Relaxed structures: Pnnm CuSe2(010) on Pm-3m MgPd(110)

3 cells of CuSe2(010) on 4 of MgPd(110), with [101] along [001]; the film is strained by +2.5% and −2.9% in the plane and +0.6% along its normal. The learned potential PET-MAD placed the film on the substrate, for up to three pairs of terminations. DFT then relaxed up to 6 Å on each side of the interface, with the rest of the substrate held and the rest of the film rigid, and the same atoms of each slab alone.

The interface (12 Cu, 24 Mg, 24 Pd and 24 Se atoms), relaxed in r2SCAN+rVV10:
84
Lattice="6.2844 0 0 0 8.8875 0 0 0 38.4" pbc="T T F"
Mg -0.001 2.223 7.098
Mg 3.142 2.223 7.098
Mg -0.001 6.667 7.098
Mg 3.142 6.667 7.098
Pd 1.571 0.001 7.327
Pd 4.714 0.001 7.327
Pd 1.571 4.445 7.327
Pd 4.714 4.445 7.327
Pd 1.571 2.221 9.389
Pd 4.714 2.221 9.389
Mg 0 4.442 9.424
Mg 3.142 4.442 9.424
Pd 1.571 6.665 9.389
Pd 4.714 6.665 9.389
Mg 0 8.886 9.424
Mg 3.142 8.886 9.424
Pd 1.571 0 11.608
Pd 4.713 0 11.608
Mg 0 2.222 11.608
Mg 3.142 2.222 11.608
Pd 1.571 4.444 11.608
Pd 4.713 4.444 11.608
Mg 0 6.666 11.608
Mg 3.142 6.666 11.608
Pd 1.57 2.212 13.784
Pd 4.712 2.228 13.774
Mg 3.146 4.447 13.837
Mg 6.279 4.446 13.843
Pd 1.567 6.651 13.809
Pd 4.717 6.668 13.806
Mg 0.001 8.878 13.829
Mg 3.142 8.875 13.846
Mg 3.149 2.203 15.941
Mg 6.271 2.229 15.948
Mg 3.158 6.67 16.008
Mg 6.263 6.652 16.029
Pd 4.75 0.006 16.084
Pd 1.579 4.435 16.067
Pd 4.7 4.467 16.103
Pd 1.54 8.851 16.092
Pd 4.71 2.188 18.024
Pd 1.576 2.333 17.986
Pd 1.56 6.596 18.104
Pd 4.685 6.559 18.197
Mg 3.166 8.836 18.321
Mg 6.276 0.003 18.542
Mg 0.021 4.424 18.468
Mg 3.127 4.423 18.478
Se 1.827 1.159 20.134
Se 4.869 3.243 20.316
Se 4.471 7.913 20.41
Se 0.861 6.339 20.504
Cu 4.716 5.578 21.009
Cu 0.275 8.656 21.464
Cu 1.89 2.871 21.777
Se 2.401 5.153 21.884
Se 5.946 2.046 22.225
Se 5.359 5.234 23.573
Se 1.139 8.113 23.649
Se 3.147 2.214 23.733
Cu 1.421 5.703 24.348
Cu 5.495 2.841 24.508
Cu 3.405 8.76 24.549
Se 5.809 0.347 25.02
Se 3.787 6.342 24.954
Se 1.611 3.33 25.147
Se 2.674 0.377 26.817
Se 4.769 3.34 26.817
Se 0.579 6.302 26.817
Cu 2.409 2.789 27.551
Cu 4.504 5.752 27.551
Cu 0.314 8.714 27.551
Se 0.032 2.245 28.189
Se 2.127 5.208 28.189
Se 4.222 8.17 28.189
Se 3.113 2.292 30.103
Se 5.208 5.254 30.103
Se 1.018 8.217 30.103
Cu 5.571 2.774 30.466
Cu 1.381 5.737 30.466
Cu 3.476 8.699 30.466
Se 5.688 0.468 31.4
Se 1.498 3.431 31.4
Se 3.593 6.393 31.4

The strained slab of Pnnm CuSe2(010) alone (12 Cu and 24 Se atoms), relaxed in r2SCAN+rVV10:
36
Lattice="6.2844 0 0 0 8.8875 0 0 0 24" pbc="T T F"
Se 2.537 0.449 6.56
Se 4.632 3.411 6.562
Se 0.443 6.374 6.563
Cu 2.424 2.752 7.473
Cu 4.519 5.715 7.471
Cu 0.329 8.678 7.472
Se 6.28 2.246 7.818
Se 2.091 5.207 7.818
Se 4.185 8.17 7.814
Se 3.189 2.211 9.772
Se 5.283 5.174 9.77
Se 1.093 8.136 9.771
Cu 5.552 2.765 10.42
Cu 1.362 5.727 10.42
Cu 3.457 8.689 10.42
Se 5.803 0.364 11.111
Se 1.614 3.326 11.111
Se 3.709 6.289 11.11
Se 2.664 0.359 12.854
Se 4.759 3.321 12.854
Se 0.569 6.284 12.854
Cu 2.399 2.771 13.588
Cu 4.494 5.734 13.588
Cu 0.304 8.696 13.588
Se 0.022 2.227 14.226
Se 2.117 5.189 14.226
Se 4.212 8.152 14.226
Se 3.103 2.274 16.14
Se 5.198 5.236 16.14
Se 1.009 8.199 16.14
Cu 5.561 2.756 16.503
Cu 1.371 5.718 16.503
Cu 3.466 8.681 16.503
Se 5.679 0.45 17.437
Se 1.489 3.413 17.437
Se 3.584 6.375 17.437
